Relaxed structures: amorphous SiO2/HfO2 with an oxide layer of 75% Nb and 25% Ce

Each slab has the added oxide between SiO2 below and HfO2 above. Learned potentials melted, quenched and relaxed it. DFT then relaxed only its middle, for up to 12 steps.

A slab (Ce2Hf24Nb6O115Si24), relaxed in r2SCAN:
171
Lattice="10.5 0 0 0 10.5 0 0 0 29" pbc="T T F"
O 4.412 6.795 5.014
O 7.144 5.593 5.115
O 6.762 8.245 5.154
O 9.366 8.758 5.162
O 7.743 0.365 5.348
O 1.712 7.989 5.344
Si 6.051 6.814 5.529
O 9.973 4.476 5.597
O 1.966 5.513 5.55
Si 2.872 6.86 5.735
Si 7.913 9.271 5.743
O 7.751 3.126 5.893
Si 8.308 4.665 5.919
O 5.55 1.588 6.024
Si 0.274 8.526 5.982
Si 7.18 1.645 6.223
Si 0.908 4.649 6.456
O 0.64 10.018 6.473
O 3.124 0.401 6.575
O 1.903 3.441 6.979
Si 4.538 0.977 7.142
O 5.881 6.712 7.141
O 10.245 7.582 7.182
O 8.402 5.485 7.316
O 3.268 7.054 7.313
Si 1.796 0.036 7.445
O 7.734 9.245 7.392
O 4.245 4.676 7.517
O 7.498 1.3 7.801
O 0.429 5.288 7.889
Si 4.544 6.226 7.899
Si 3.195 3.532 7.991
Si 9.655 6.299 7.967
O 5.365 10.351 7.992
O 4.045 2.17 8.1
O 1.057 1.199 8.339
Si 6.973 10.341 8.35
O 2.264 9.379 8.49
O 4.752 6.622 9.442
O 9.26 6.551 9.486
O 2.837 3.77 9.586
Si 0.749 1.248 9.933
O 7.1 10.104 9.895
Si 2.332 9.462 10.125
O 9.983 0.216 10.34
O 2.06 0.522 10.564
O 7.375 2.188 10.653
O 0.252 2.577 10.67
O 1.051 8.624 10.722
Si 5.427 6.161 10.84
O 3.733 9.08 10.829
O 5.061 4.569 10.915
O 7.007 6.499 10.881
Si 8.584 6.859 10.904
Si 6.705 0.753 10.979
Si 3.484 4.058 11.049
O 8.895 8.416 11.179
Si 10.191 9.354 11.239
O 5.115 0.723 11.254
O 2.642 5.316 11.704
Ce 9.033 2.203 11.998
Si 4.369 9.998 12.043
O 9.334 6.043 12.089
O 4.699 6.852 12.128
O 7.623 0.293 12.227
O 3.584 2.928 12.228
O 10.361 9.902 12.758
Si 3.442 6.113 12.887
O 5.542 9.432 13.066
O 3.206 10.193 13.159
O 8.35 4.085 13.366
O 6.124 2.075 13.594
Si 9.048 5.557 13.607
O 2.598 7.142 13.805
Nb 4.541 3.165 13.933
O 4.047 5.007 13.891
O 8.65 1.64 14.001
Hf 6.9 0.214 14.146
Si 10.037 9.345 14.249
O 8.063 6.519 14.44
O 10.426 5.271 14.462
O 0.021 7.818 14.49
O 8.404 9.298 14.454
Ce 3.917 9.071 14.866
Nb 7.58 3.106 15.008
O 6.007 4.004 15.122
O 3.684 2.314 15.252
O 0.341 10.202 15.317
O 5.173 0.184 15.393
O 0.692 2.284 15.431
Nb 1.298 6.706 15.466
O 5.954 8.105 15.628
O 1.902 4.948 15.794
Nb 7.68 7.754 15.881
O 7.357 1.419 16.017
Nb 0.311 3.896 16.052
O 8.833 3.953 16.065
O 2.723 7.669 16.291
O 2.891 10.146 16.832
Hf 1.003 0.688 16.857
Hf 4.297 1.276 17.007
O 8.264 9.389 16.958
O 0.461 6.807 17.206
O 7.837 6.61 17.293
O 2.339 2.133 17.557
O 5.346 2.782 17.638
Nb 7.919 0.565 17.749
O 9.784 1.439 17.741
O 5.961 0.046 17.906
O 0.269 3.972 17.93
Hf 2.245 8.251 18.198
O 0.679 9.601 18.179
O 5.503 6.244 18.445
O 2.434 6.263 18.793
O 7.8 2.429 18.898
O 3.967 1.187 19.334
Hf 0.28 5.967 19.27
Hf 7.385 6.27 19.252
O 3.818 8.541 19.3
Hf 9.688 2.901 19.413
O 8.405 10.35 19.433
Hf 2.48 2.534 19.493
Hf 5.755 2.763 19.533
O 9.02 4.861 19.49
O 9.157 7.441 19.464
O 3.889 3.986 19.704
Hf 4.173 5.948 19.73
Hf 9.957 9.213 19.72
Hf 5.382 9.721 19.673
O 0.902 1.359 20.02
O 1.079 7.892 20.07
O 6.478 8.034 20.128
O 1.087 4.256 20.167
O 6.423 4.602 20.181
O 6.268 0.947 20.295
O 5.035 2.711 21.779
O 10.289 2.71 21.755
O 5.034 6.211 21.778
O 10.288 6.209 21.755
O 5.034 9.71 21.779
O 10.287 9.709 21.755
O 2.317 2.703 21.964
O 7.562 2.713 21.963
O 2.316 6.205 21.962
O 7.561 6.21 21.963
O 2.317 9.706 21.965
O 7.559 9.711 21.965
Hf 1.203 0.955 22.243
Hf 1.202 4.455 22.24
Hf 1.202 7.956 22.24
Hf 6.447 0.961 22.26
Hf 6.447 4.46 22.261
Hf 6.447 7.959 22.261
Hf 9.039 2.71 23.343
Hf 9.039 6.209 23.343
Hf 9.038 9.709 23.343
Hf 3.782 2.704 23.362
Hf 3.781 6.205 23.36
Hf 3.783 9.704 23.362
O 5.077 0.958 23.735
O 10.33 0.959 23.711
O 5.078 4.458 23.736
O 10.333 4.456 23.711
O 5.078 7.956 23.735
O 10.332 7.96 23.71
O 2.634 0.954 23.783
O 7.891 0.962 23.778
O 2.635 4.455 23.778
O 7.893 4.462 23.779
O 2.634 7.954 23.778
O 7.892 7.959 23.777

A slab (Ce2Hf24Nb6O115Si24), relaxed in r2SCAN:
171
Lattice="10.5 0 0 0 10.5 0 0 0 30" pbc="T T F"
O 4.008 6.889 5.391
O 0.987 2.714 5.529
O 1.86 5.415 5.518
O 1.375 8.033 5.575
O 0.278 0.039 5.722
O 5.607 4.732 5.762
O 6.736 7.254 5.776
O 9.162 8.438 5.929
Si 2.464 6.873 5.988
O 5.872 1.86 6.112
Si 5.41 6.345 6.085
Si 0.933 4.253 6.151
Si 0.179 8.973 6.228
O 9.908 4.815 6.256
Si 1.073 1.298 6.381
O 6.916 9.828 6.375
O 2.594 0.757 6.602
Si 6.163 3.413 6.579
O 7.766 3.491 6.597
Si 7.649 8.38 6.567
Si 6.219 0.589 7.109
Si 8.824 4.387 7.397
O 2.664 7.051 7.608
O 1.383 4.031 7.68
O 5.21 6.527 7.684
O 4.829 0.07 7.805
O 0.377 8.959 7.827
O 0.527 1.597 7.911
Si 3.307 0.58 8.057
O 5.564 3.476 8.079
O 8.032 5.595 8.077
O 7.292 1.156 8.222
O 7.77 8.082 8.177
Si 3.836 6.4 8.535
O 9.531 3.603 8.637
O 3.392 2.081 8.68
Si 0.557 3.048 8.659
O 3.46 4.846 8.658
Si 4.21 3.451 8.943
O 2.446 10.055 9.019
Si 8.264 6.867 9.1
Si 0.845 9.582 9.194
Si 8.25 0.488 9.431
O 9.808 6.802 9.543
O 9.831 10.33 9.489
O 3.948 7.146 9.95
O 7.24 9.878 10.029
O 1.218 8.392 10.212
O 0.633 2.556 10.259
O 8.513 1.751 10.406
O 4.633 3.468 10.514
O 7.52 7.252 10.507
Si 0.199 7.299 10.816
Si 9.898 1.955 11.222
Si 7.102 8.72 11.153
O 0.782 5.958 11.49
Si 4.505 7.237 11.474
O 6.996 3.959 11.585
O 5.586 8.441 11.608
Si 5.385 4.181 11.748
O 5.124 5.776 11.802
O 10.011 8.225 11.937
O 10.146 0.555 12.055
O 9.54 3.179 12.272
O 7.918 9.392 12.407
O 3.379 7.648 12.553
Si 9.531 9.614 12.614
Si 8.198 4.066 12.657
O 8.889 5.546 12.881
O 4.829 3.512 13.139
Nb 0.502 5.224 13.295
O 1.996 4.145 13.444
O 1.085 6.815 14.04
O 7.573 3.888 14.133
O 10 9.556 14.144
Nb 2.645 7.879 14.308
O 2.29 9.606 14.273
Nb 3.663 4.042 14.545
O 3.777 5.878 14.552
O 10.151 4.632 14.893
Nb 8.08 5.612 14.99
O 8.994 7.284 15.115
O 6.417 6.298 15.305
O 0.149 1.909 15.544
Si 9.719 8.675 15.497
O 2.847 2.696 15.654
Ce 1.506 0.631 16.134
O 3.218 7.637 16.149
O 0.663 8.397 16.223
O 4.496 4.366 16.392
O 8.81 9.664 16.358
O 3.463 10.278 16.589
Hf 10.27 3.605 16.729
O 8.373 4.877 16.667
Hf 4.889 6.451 16.675
O 1.487 4.997 16.964
O 8.711 2.397 17.393
O 6.471 0.293 17.513
Hf 2.977 3.759 17.631
Hf 1.679 7.072 17.573
O 5.58 8.157 17.606
Hf 8.46 0.452 17.816
O 1.322 2.49 17.836
Nb 4.73 10.414 17.91
O 0.002 0.126 18.246
O 6.127 5.676 18.222
O 4.148 1.745 18.299
O 3.45 6.088 18.296
Hf 7.706 4.3 18.548
O 9.834 4.273 18.647
O -0.001 6.889 18.579
O 1.812 8.69 18.903
O 6.599 2.655 19.067
Hf 6.782 7.533 19.121
O 8.272 8.966 19.074
Hf 10.268 8.831 19.508
O 4.341 9.609 19.549
O 8.147 6.118 19.571
O 3.193 3.885 19.654
O 8.728 1.082 19.91
Ce 0.632 1.863 19.885
Hf 4.296 2.223 20.316
Hf 9.935 5.55 20.282
Hf 4.132 5.764 20.367
O 2.662 1.04 20.472
O 8.254 3.827 20.606
Nb 7.437 2.154 20.669
O 5.652 7.122 20.693
Hf 2.709 9.224 20.654
O 2.953 7.249 20.825
O 0.583 10.274 20.796
O 5.836 0.92 20.862
O 0.511 3.876 20.905
O 0.105 7.398 20.944
O 5.373 3.903 20.97
O 4.228 2.118 22.531
O 9.479 2.121 22.52
O 4.228 5.617 22.532
O 9.482 5.623 22.517
O 4.225 9.125 22.532
O 9.479 9.132 22.517
O 1.51 2.122 22.723
O 6.756 2.119 22.725
O 1.511 5.619 22.719
O 6.756 5.622 22.718
O 1.508 9.123 22.724
O 6.754 9.122 22.719
Hf 0.394 0.374 23.005
Hf 5.64 0.371 23.015
Hf 0.396 3.87 23.002
Hf 5.643 3.87 23.012
Hf 0.398 7.371 23.001
Hf 5.642 7.371 23.012
Hf 2.98 2.119 24.117
Hf 8.234 2.12 24.108
Hf 2.979 5.616 24.115
Hf 8.233 5.622 24.102
Hf 2.978 9.12 24.118
Hf 8.231 9.122 24.104
O 1.832 0.372 24.538
O 4.276 0.37 24.493
O 7.086 0.369 24.537
O 9.528 0.374 24.48
O 1.832 3.871 24.539
O 4.277 3.866 24.488
O 7.087 3.874 24.533
O 9.527 3.872 24.473
O 1.835 7.368 24.533
O 4.277 7.369 24.488
O 7.088 7.373 24.532
O 9.529 7.374 24.47

A slab (Ce2Hf24Nb6O115Si24), relaxed in r2SCAN:
171
Lattice="10.5 0 0 0 10.5 0 0 0 30" pbc="T T F"
O 7.545 0.778 5.354
O 10.329 0.141 5.47
O 1.851 8.677 5.582
O 4.796 1.503 5.698
O 2.276 0.732 5.848
O 2.401 5.958 5.8
O 6.737 3.185 5.866
Si 8.825 0.057 6.082
Si 6.364 1.635 6.111
O 4.416 7.71 6.083
O 8.548 8.969 6.077
Si 2.773 7.508 6.235
Si 1.202 10.078 6.175
O 6.147 5.694 6.278
O 2.776 3.269 6.358
Si 3.366 1.736 6.465
O 0.393 4.509 6.814
Si 2.027 4.667 6.768
Si 6.69 4.343 6.978
O 9.346 6.672 7.019
Si 5.548 6.995 7.039
Si 8.456 7.984 7.343
O 8.212 4.478 7.521
O 8.913 0.657 7.615
Si 9.656 5.201 7.63
O 6.854 7.806 7.551
O 6.475 1.238 7.693
O 2.497 7.604 7.835
O 0.888 9.844 7.766
O 3.584 1.217 7.98
O 5.593 3.934 8.121
O 2.55 5.073 8.256
O 4.798 6.534 8.4
O 9.142 8.653 8.648
Si 7.773 1.135 8.677
Si 3.217 6.475 8.746
Si 0.05 9.358 9.068
O 10.115 5.268 9.177
O 7.597 2.585 9.392
Si 3.713 1.339 9.558
Si 6.111 3.295 9.552
O 7.633 0.047 9.851
O 0.039 0.289 9.932
O 4.918 2.305 10.008
O 2.27 1.828 10.117
O 3.996 10.385 10.214
O 3.114 6.701 10.334
O 0.438 8.31 10.276
O 6.293 4.386 10.713
Si 9.834 5.228 10.758
Si 1.135 0.993 10.93
O 9.016 6.605 11.086
O 9.163 3.873 11.311
Si 7.915 10.495 11.449
O 0.763 5.336 11.527
Si 9.846 7.962 11.473
Si 3.481 10.058 11.726
Si 3.708 6.994 11.818
O 8.833 9.189 11.771
O 1.876 10.301 11.757
O 0.494 2.067 11.938
O 8.558 1.371 11.953
O 3.931 8.564 12.059
O 5.039 6.173 12.164
O 6.507 10.458 12.233
Si 9.515 2.615 12.294
Nb 5.951 4.545 12.607
O 5.859 2.613 12.748
O 4.093 0.62 12.782
O 0.187 7.543 12.818
Si 1.079 6.177 12.865
O 2.636 6.522 12.932
Si 5.629 1.038 13.083
O 7.489 5.017 13.368
O 9.345 3.027 13.848
O 0.822 5.218 14.155
O 4.944 4.595 14.416
O 5.935 0.831 14.645
Ce 8.487 4.325 15.292
O 8.727 6.56 15.383
O 1.877 2.969 15.747
Nb 1.453 4.787 15.892
O 6.786 3.077 16
O 1.714 10.325 16.036
O 6.47 8.292 16.086
Nb 5.034 4.429 16.228
O 9.869 8.881 16.407
Nb 5.96 1.391 16.475
O 4.299 2.644 16.49
O 0.913 6.546 16.543
Nb 8.354 7.889 16.515
O 3.393 8.149 16.488
O 10.268 4.304 16.641
O 4.351 0.114 16.742
O 3.336 5.238 16.669
Hf 2.558 1.381 16.772
O 6.551 5.465 16.772
Hf 1.409 8.534 16.888
O 7.17 0.155 17.065
Nb 4.985 8.773 17.119
O 8.439 7.043 18.222
O 1.499 1.665 18.438
O 5.799 1.852 18.464
O 5.003 7.139 18.462
O 1.314 9.486 18.633
O 1.83 4.381 18.707
O 5.116 4.457 18.693
O 1.91 7.069 18.691
O 8.802 1.667 18.828
O 8.526 4.46 18.765
Ce 10.481 5.631 18.753
O 5.486 9.569 18.815
Hf 6.855 5.605 18.926
O 8.789 9.633 18.927
Hf 3.431 5.698 19.06
Hf 7.127 0.449 19.196
Hf 10.442 0.482 19.221
Hf 5.223 2.945 20.234
O 3.533 1.934 20.276
Hf 1.852 2.953 20.252
Hf 8.717 3.08 20.316
O 6.933 7.11 20.306
O 10.362 7.184 20.281
Hf 8.651 8.262 20.349
Hf 1.789 8.36 20.325
Hf 5.116 8.314 20.368
O 0.073 1.903 20.616
O 3.515 7.035 20.589
O 6.991 1.877 20.669
O 3.457 4.427 20.726
O 6.893 4.427 20.682
O 10.427 4.416 20.665
O 3.436 9.533 20.75
O 6.977 9.625 20.819
O 0.039 9.683 20.817
O 1.717 3.249 22.427
O 5.218 3.248 22.424
O 8.721 3.25 22.422
O 1.71 8.5 22.419
O 5.219 8.498 22.419
O 8.729 8.5 22.419
O 1.717 0.527 22.613
O 5.218 0.524 22.615
O 8.72 0.527 22.61
O 1.716 5.774 22.615
O 5.217 5.773 22.616
O 8.718 5.776 22.611
Hf 3.465 4.659 22.909
Hf 6.968 4.66 22.906
Hf 10.466 4.658 22.907
Hf 3.466 9.913 22.902
Hf 6.971 9.911 22.901
Hf 10.468 9.908 22.904
Hf 1.717 1.993 24.009
Hf 5.219 1.995 24.006
Hf 8.72 1.994 24.004
Hf 1.715 7.247 24.003
Hf 5.218 7.246 24.003
Hf 8.72 7.246 24.002
O 3.468 0.847 24.43
O 6.969 0.846 24.429
O 10.468 0.843 24.432
O 3.468 3.289 24.382
O 6.97 3.288 24.377
O 10.464 3.286 24.38
O 3.466 6.099 24.431
O 6.968 6.098 24.429
O 10.465 6.094 24.431
O 3.464 8.539 24.37
O 6.97 8.539 24.371
O 10.469 8.537 24.382

A slab (Ce2Hf24Nb6O115Si24), relaxed in r2SCAN:
171
Lattice="10.5 0 0 0 10.5 0 0 0 30" pbc="T T F"
O 3.939 5.173 5.391
O 6.318 6.711 5.368
O 8.316 8.392 5.547
O 1.421 1.264 5.622
O 9.181 1.003 5.688
O 1.202 4.577 5.687
O 3.978 0.631 5.823
O 0.269 9.429 5.823
O 8.992 4.563 5.885
O 10.44 6.802 5.894
O 5.67 9.144 5.855
O 6.534 1.057 6.047
Si 5.37 5.598 6.06
Si 6.825 8.054 6.13
Si 0.126 0.5 6.206
O 6.305 4.277 6.216
Si 2.709 4.539 6.279
Si 9.786 8.22 6.253
Si 10.389 5.257 6.367
Si 5.329 0.082 6.497
Si 2.78 1.459 6.491
O 3.137 3.019 6.576
Si 7.97 1.132 6.77
Si 7.769 4.099 6.875
O 8.038 2.604 7.405
O 4.993 6.322 7.46
O 2.613 5.385 7.663
O 0.086 0.824 7.818
O 7.034 8.044 7.758
O 9.595 8.329 7.868
O 8.042 10.459 7.882
O 2.591 0.856 7.992
O 10.423 5.112 8.002
O 5.168 0.045 8.12
O 7.86 4.992 8.224
Si 8.206 8.943 8.447
Si 3.793 6.082 8.504
Si 1.27 0.757 8.919
Si 9.235 4.966 9.094
O 3.458 7.493 9.2
O 4.167 4.963 9.585
O 1.32 9.789 9.625
Si 5.931 10.286 9.575
O 7.363 9.383 9.82
O 5.958 1.327 10.112
O 1.165 1.854 10.07
O 9.252 3.646 10.075
O 9.408 6.18 10.205
O 4.889 9.413 10.454
Si 4.083 8.035 10.611
O 6.027 4.074 11.014
Si 4.808 5.183 11.046
Si 1.38 9.206 11.142
O 5.047 6.823 11.166
Si 6.149 2.449 11.268
O 0.159 8.183 11.35
O 2.77 8.432 11.5
Si 8.977 3.121 11.595
Si 10.162 6.656 11.597
Si 1.1 1.617 11.675
O 7.677 2.181 11.706
O 1.206 0.046 12.069
O 0.883 5.696 12.052
O 10.225 2.269 12.17
O 3.761 4.842 12.188
O 2.34 2.449 12.285
O 5.046 2.138 12.405
O 8.71 4.287 12.664
O 9.118 6.762 12.877
Si 3.667 2.281 13.202
Hf 2.239 5.115 13.409
Si 8.426 5.517 13.647
O 6.88 5.767 14.075
O 3.557 0.984 14.179
O 3.522 3.474 14.326
O 2.599 6.718 14.409
O 0.877 4.119 14.591
O 8.716 2.222 15.222
O 8.965 5.092 15.169
Nb 10.089 3.479 15.698
O 0.866 1.754 15.819
Hf 2.868 7.99 15.892
Ce 3.705 1.917 16.041
O 5.877 2.469 15.998
O 6.838 10.297 16.041
O 1.24 9.242 16.086
Ce 6.632 5.493 16.167
O 5.16 6.947 16.208
O 4.258 9.376 16.153
Nb 7.393 1.495 16.462
Nb 0.707 0.301 16.931
O 7.616 7.305 17.003
Hf 5.94 8.702 16.974
O 9.262 0.443 17.144
O 7.875 3.595 17.269
O 3.376 3.798 17.305
O 2.628 0.716 17.492
O 10.388 3.76 17.513
O 2.611 7.013 17.519
O 7.051 1.347 18.399
O 7.32 9.151 18.733
Nb 8.787 3.987 18.802
O 7.434 5.499 18.819
O 4.93 8.547 18.77
O 0.605 0.516 18.918
Hf 8.43 7.367 18.907
O 4.574 2.085 18.956
O 4.722 5.512 18.98
O 9.898 5.733 18.985
O 9.856 8.825 19.013
Hf 8.721 0.169 19.145
Nb 3.559 3.857 19.095
Hf 3.319 7.241 19.323
O 2.49 9.146 19.331
O 9.242 2.207 19.422
Hf 3.072 0.586 19.506
O 2.199 2.567 19.74
O 2.197 5.186 19.683
Hf 6.11 1.927 20.338
O 7.257 3.641 20.326
Hf 0.476 1.923 20.529
Hf 6.096 5.464 20.464
Nb 0.552 5.758 20.549
O 7.182 7.3 20.531
Hf 6.02 9.01 20.456
Hf 0.791 9.157 20.485
O 7.195 0.259 20.689
O 1.775 7.303 20.735
O 4.649 0.222 20.822
O 4.721 3.789 20.903
O 10.271 3.943 20.892
O 9.796 0.189 21.001
O 9.852 7.237 20.997
O 4.671 7.262 20.989
O 1.848 0.379 21.081
O 0.561 2.027 22.605
O 5.811 2.028 22.608
O 0.561 5.537 22.603
O 5.811 5.533 22.607
O 0.563 9.034 22.604
O 5.812 9.034 22.607
O 3.284 2.037 22.801
O 8.533 2.038 22.801
O 3.284 5.537 22.802
O 8.533 5.537 22.799
O 3.284 9.036 22.8
O 8.535 9.035 22.8
Hf 4.4 0.287 23.09
Hf 9.65 0.287 23.088
Hf 4.398 3.787 23.094
Hf 9.647 3.788 23.09
Hf 4.399 7.288 23.091
Hf 9.649 7.287 23.088
Hf 1.813 2.034 24.19
Hf 7.064 2.034 24.192
Hf 1.813 5.536 24.189
Hf 7.064 5.536 24.192
Hf 1.813 9.035 24.189
Hf 7.065 9.035 24.191
O 0.52 0.286 24.561
O 2.961 0.286 24.614
O 5.771 0.287 24.563
O 8.212 0.285 24.614
O 0.521 3.788 24.559
O 2.961 3.786 24.617
O 5.771 3.786 24.565
O 8.212 3.788 24.617
O 0.52 7.288 24.561
O 2.961 7.286 24.615
O 5.771 7.29 24.563
O 8.213 7.284 24.616

A slab (Ce2Hf24Nb6O115Si24), relaxed in r2SCAN:
171
Lattice="10.5 0 0 0 10.5 0 0 0 30" pbc="T T F"
O 1.486 5.811 5.318
O 1.448 0.438 5.611
O 2.027 2.975 5.574
O 0.643 8.482 5.674
O 9.312 0.175 5.992
O 3.98 1.221 5.989
Si 1.259 4.335 6.031
O 10.128 4.132 6.071
O 6.756 0.891 6.154
Si 1.515 7.2 6.227
O 5.111 9.277 6.235
Si 0.287 9.986 6.234
Si 2.407 1.551 6.307
O 3.102 7.544 6.44
Si 5.26 0.381 6.56
Si 8.188 0.898 6.966
Si 4.492 8.036 7.118
O 7.865 5.227 7.247
O 8.543 2.497 7.293
Si 9.067 4.085 7.326
O 5.612 6.841 7.314
O 1.867 4.511 7.534
O 0.76 6.857 7.633
O 2.063 1.444 7.938
O 0.387 9.993 7.857
Si 6.961 6.324 8.113
O 5.217 0.581 8.16
O 8.077 10.421 8.312
Si 0.943 5.465 8.454
O 7.754 7.709 8.545
O 10.018 4.666 8.577
O 4.125 8.691 8.575
Si 0.948 0.635 8.858
O 10.333 1.751 9.345
Si 7.742 9.158 9.271
Si 4.861 9.972 9.268
O 6.643 5.381 9.453
O 6.271 9.452 9.843
O 1.541 5.89 9.89
O 8.33 3.409 10.203
O 1.403 10.467 10.227
O 4.168 6.469 10.316
O 3.932 10.452 10.457
Si 9.405 2.238 10.601
O 8.712 9.021 10.566
Si 7.229 4.475 10.717
Si 2.643 6.664 10.79
O 2.36 8.244 11.106
Si 2.586 9.85 11.129
O 8.56 0.993 11.161
O 6.023 3.586 11.486
O 10.279 2.778 11.832
O 7.492 5.617 11.835
Si 8.718 10.035 11.832
Ce 5.401 6.422 12.077
O 5.26 8.506 12.074
O 2.705 5.853 12.22
O 2.606 0.051 12.581
O 9.954 9.762 12.821
O 7.424 9.957 12.83
O 4.248 2.252 12.942
Si 5.529 3.257 13.023
Si 6.117 9.123 13.277
Si 2.934 1.399 13.41
Si 0.018 2.653 13.435
O 1.611 2.307 13.508
O 5.134 4.727 13.626
Si 2.504 6.177 13.8
O 1.143 6.967 14.003
O 6.692 2.718 14.063
O 10.232 4.096 14.083
O 6.572 7.839 14.145
O 5.196 10.137 14.136
O 9.628 1.469 14.161
O 3.921 6.908 14.218
O 2.632 4.825 14.738
O 9.055 8.201 14.71
Ce 9.826 6.099 14.777
Nb 9.619 10.108 14.759
O 3.135 0.927 14.954
Nb 4.636 5.593 15.581
O 0.68 10.127 15.616
Si 6.632 2.824 15.708
Nb 4.795 0.034 15.931
O 5.712 4.094 16.068
Hf 7.396 8.02 16.057
O 5.765 1.565 16.23
O 0.612 2.638 16.347
O 5.77 6.721 16.318
O 8.496 9.867 16.437
Hf 1.784 1.121 16.517
Hf 1.691 4.287 16.489
O 0.431 5.769 16.477
O 7.996 2.792 16.603
O 8.391 6.336 16.556
O 5.893 9.317 16.61
O 3.124 2.696 16.937
O 3.323 5.847 16.982
O 3.254 9.908 16.978
O 7.368 8.014 18.304
O 2.016 0.877 18.543
O 7.353 1.006 18.482
O 9.816 1.089 18.494
Nb 8.378 2.756 18.518
O 9.763 4.284 18.544
O 7.325 4.458 18.458
O 9.842 8.003 18.549
O 2.013 4.474 18.554
Hf 8.618 6.187 18.582
O 2.162 7.935 18.586
Hf 8.607 9.802 18.65
O 4.526 0.868 18.709
O 4.517 7.922 18.676
O 4.491 4.5 18.811
Hf 3.373 2.704 18.937
Nb 3.333 6.232 18.956
Nb 3.311 9.611 18.956
Hf 0.678 7.945 20.018
Hf 6.083 7.968 20.003
Hf 0.609 1.018 20.064
Hf 6.037 0.951 20.052
O 7.214 2.731 20.148
Hf 0.615 4.384 20.063
Hf 6.054 4.491 20.067
O 7.19 6.261 20.154
O 7.181 9.695 20.2
O 1.883 2.689 20.318
O 1.959 6.172 20.292
O 1.942 9.706 20.296
O 9.919 6.178 20.411
O 9.896 9.752 20.433
O 4.733 2.672 20.543
O 9.851 2.692 20.523
O 4.643 6.255 20.508
O 4.632 9.657 20.493
O 5.792 0.949 22.181
O 0.539 0.959 22.169
O 0.54 4.456 22.172
O 5.796 4.452 22.178
O 5.796 7.944 22.184
O 0.543 7.953 22.173
O 3.265 0.944 22.365
O 8.511 0.959 22.372
O 3.265 4.444 22.366
O 8.513 4.461 22.377
O 3.269 7.943 22.372
O 8.514 7.956 22.376
Hf 4.381 2.696 22.658
Hf 9.627 2.709 22.657
Hf 4.383 6.192 22.662
Hf 9.629 6.208 22.661
Hf 4.382 9.695 22.663
Hf 9.626 9.708 22.656
Hf 1.791 0.947 23.753
Hf 7.043 0.954 23.766
Hf 1.793 4.445 23.756
Hf 7.042 4.454 23.768
Hf 1.794 7.945 23.757
Hf 7.044 7.952 23.77
O 0.499 2.704 24.129
O 5.749 2.704 24.135
O 0.497 6.202 24.134
O 5.746 6.196 24.143
O 0.496 9.708 24.127
O 5.745 9.701 24.142
O 2.941 2.693 24.179
O 8.191 2.705 24.188
O 2.938 6.192 24.18
O 8.191 6.208 24.194
O 2.937 9.694 24.18
O 8.188 9.706 24.185
